Relaxed surfaces of MgAu (P42/mmc)

Miller indices refer to the conventional cell with roughly a = 4.0 Å, c = 8.7 Å. A slab's termination, or an adsorbate's site, needn't be the most stable one. Unless it was free, the lattice is the bulk crystal's, which may come from another functional.

A (112) slab (20 Au and 20 Mg atoms), relaxed in r2SCAN:
40
Lattice="5.6305 0 0 0 10.4511 0 0 0 23.8071" pbc="T T F"
Mg 0.286 0.251 6.938
Mg 2.53 5.476 6.938
Mg 3.996 2.78 7.089
Mg 4.45 8.006 7.089
Au 3.095 0.157 7.156
Au 1.167 2.87 7.232
Au 5.35 5.383 7.156
Au 1.648 8.095 7.232
Mg 1.426 1.398 9.496
Mg 5.561 4.005 9.507
Au 2.771 4.072 9.493
Mg 1.389 6.623 9.496
Mg 2.884 9.231 9.507
Au 0.044 9.297 9.493
Au 4.21 1.444 9.606
Au 4.236 6.669 9.606
Au 0.066 2.53 11.904
Mg 2.834 2.53 11.904
Au 1.408 5.143 11.904
Mg 4.223 5.143 11.904
Au 2.749 7.755 11.904
Mg 5.612 7.755 11.904
Au 1.408 10.368 11.904
Mg 4.223 10.368 11.904
Au 4.21 3.616 14.201
Au 4.236 8.841 14.201
Au 2.771 0.988 14.314
Mg 5.561 1.054 14.3
Mg 1.426 3.662 14.311
Au 0.044 6.213 14.314
Mg 2.884 6.28 14.3
Mg 1.389 8.888 14.311
Au 1.167 2.19 16.575
Au 1.648 7.415 16.575
Mg 3.996 2.279 16.718
Au 3.095 4.902 16.652
Mg 4.45 7.505 16.718
Au 5.35 10.128 16.652
Mg 0.286 4.809 16.869
Mg 2.53 10.034 16.869

A (001) slab (8 Au and 8 Mg atoms), relaxed in r2SCAN with the first 8 atoms held:
16
Lattice="3.9814 0 0 0 3.9814 0 0 0 29.7282" pbc="T T F"
Au 0 0 11.562
Mg 1.991 1.991 11.562
Mg 1.991 0 13.764
Au 0 1.991 13.764
Au 0 0 15.965
Mg 1.991 1.991 15.965
Au 1.991 0 18.166
Mg 0 1.991 18.166
Mg 1.991 1.991 6.91
Au 0 0 7.313
Mg 0 1.991 9.287
Au 1.991 0 9.431
Au 0 0 20.311
Mg 1.991 1.991 20.443
Au 0 1.991 22.418
Mg 1.991 0 22.833

A (113) slab (48 Au and 48 Mg atoms), relaxed in r2SCAN with the first 36 atoms held:
96
Lattice="5.6305 0 0 0 24.4012 0 0 0 26.51" pbc="T T F"
Au 0 0.868 11.223
Mg 2.815 0.868 11.223
Mg 0 13.068 11.223
Au 2.815 13.068 11.223
Au 1.408 3.431 11.731
Mg 4.223 3.431 11.731
Mg 1.408 15.631 11.731
Au 4.223 15.631 11.731
Mg 0 5.994 12.239
Au 2.815 5.994 12.239
Au 0 18.194 12.239
Mg 2.815 18.194 12.239
Au 1.408 8.557 12.747
Mg 4.223 8.557 12.747
Mg 1.408 20.757 12.747
Au 4.223 20.757 12.747
Au 0 11.12 13.255
Mg 2.815 11.12 13.255
Mg 0 23.32 13.255
Au 2.815 23.32 13.255
Mg 1.408 1.482 13.763
Au 4.223 1.482 13.763
Au 1.408 13.682 13.763
Mg 4.223 13.682 13.763
Au 0 4.045 14.271
Mg 2.815 4.045 14.271
Mg 0 16.245 14.271
Au 2.815 16.245 14.271
Mg 1.408 6.608 14.779
Au 4.223 6.608 14.779
Au 1.408 18.808 14.779
Mg 4.223 18.808 14.779
Mg 0 9.171 15.287
Au 2.815 9.171 15.287
Au 0 21.371 15.287
Mg 2.815 21.371 15.287
Mg 2.982 4.664 7.234
Au 0.181 4.96 7.292
Mg 4.519 7.346 7.588
Au 1.759 7.282 7.743
Mg 1.479 19.421 7.775
Mg 0.41 9.903 7.891
Au 4.306 19.744 7.902
Mg 2.921 22.153 7.943
Au 3.185 9.782 8.148
Au 0.133 22.116 8.235
Mg 1.173 0.224 8.601
Mg 4.104 12.341 8.586
Au 3.961 0.185 8.754
Au 1.268 12.369 8.756
Mg 5.192 2.784 8.854
Mg 2.543 14.956 9.003
Au 2.387 2.715 9.08
Au 5.385 14.844 9.165
Mg 4.363 17.419 9.391
Mg 1.39 5.299 9.711
Au 1.558 17.465 9.725
Au 4.214 5.38 9.763
Mg 2.886 7.923 10.183
Au 0.052 7.984 10.172
Mg 5.605 20.082 10.265
Au 2.723 20.197 10.273
Mg 1.4 10.471 10.694
Mg 4.209 22.687 10.69
Au 4.195 10.51 10.804
Au 1.394 22.742 10.777
Au 4.209 11.698 15.733
Au 1.38 23.929 15.706
Mg 1.394 11.753 15.82
Mg 4.215 23.969 15.816
Au 5.538 14.243 16.237
Mg 2.79 14.357 16.245
Mg 0.071 2.115 16.327
Au 2.868 2.055 16.338
Au 1.399 4.659 16.747
Mg 4.206 4.74 16.799
Au 4.374 16.974 16.785
Mg 1.548 17.021 17.119
Au 2.569 19.595 17.345
Au 5.202 7.323 17.43
Mg 5.358 19.483 17.507
Mg 2.376 7.255 17.656
Au 1.145 9.853 17.756
Au 4.083 22.071 17.754
Mg 3.988 9.814 17.909
Mg 1.288 22.099 17.924
Au 2.948 12.323 18.275
Au 0.37 0.256 18.362
Mg 3.225 0.135 18.619
Mg 0.105 12.286 18.567
Au 1.491 14.696 18.608
Mg 4.294 15.018 18.735
Au 4.574 2.756 18.767
Mg 1.703 2.692 18.922
Au 2.997 5.078 19.218
Mg 0.166 5.374 19.276

A (111) slab (32 Au and 32 Mg atoms), relaxed in r2SCAN:
64
Lattice="5.6305 0 0 0 18.4877 0 0 0 25.0461" pbc="T T F"
Mg 2.749 6.122 7.267
Au 5.546 6.014 7.477
Mg 4.195 3.533 7.883
Au 1.37 3.653 8.001
Mg 0.972 12.811 7.98
Au 3.78 12.777 8.011
Mg 0.465 1.105 8.226
Mg 2.797 10.297 8.227
Au 3.252 1.101 8.555
Au 5.61 10.36 8.565
Au 4.063 7.962 8.935
Mg 1.272 7.91 9.133
Mg 4.578 17.156 9.055
Au 1.756 17.247 9.197
Mg 2.797 14.728 9.578
Au 0 14.691 9.69
Mg 0.008 5.303 10.031
Au 2.842 5.359 9.956
Mg 4.087 12.087 10.532
Mg 1.447 2.8 10.57
Au 4.23 2.899 10.712
Au 1.241 12.094 10.704
Au 2.784 9.626 11.086
Mg 2.972 0.348 11.217
Au 0.118 0.409 11.156
Mg 5.597 9.608 11.238
Mg 4.095 7.15 11.706
Mg 1.442 16.337 11.717
Au 1.276 7.122 11.802
Au 4.296 16.371 11.768
Au 2.852 13.889 12.32
Mg 5.613 13.842 12.432
Mg 2.798 4.552 12.614
Au 0.037 4.504 12.727
Au 4.091 11.272 13.244
Au 1.481 2.023 13.278
Mg 4.258 2.057 13.329
Mg 1.28 11.244 13.34
Mg 2.781 8.785 13.808
Mg 0.157 18.046 13.83
Au 2.934 17.984 13.89
Au 5.599 8.768 13.96
Au 4.056 6.3 14.342
Au 1.415 15.495 14.334
Mg 1.271 6.306 14.514
Mg 4.263 15.594 14.476
Mg 2.823 13.091 15.015
Au 0.026 13.035 15.09
Au 2.815 3.703 15.356
Mg 5.612 3.665 15.468
Au 4.571 1.146 15.849
Mg 4.087 10.484 15.913
Mg 1.762 1.238 15.991
Au 1.248 10.432 16.111
Au 2.795 8.034 16.481
Au 0.437 17.293 16.492
Mg 5.612 8.096 16.819
Mg 3.281 17.289 16.82
Au 0.964 5.616 17.035
Au 4.185 14.741 17.046
Mg 3.788 5.583 17.066
Mg 1.379 14.86 17.163
Au 2.73 12.38 17.569
Mg 5.564 12.272 17.78
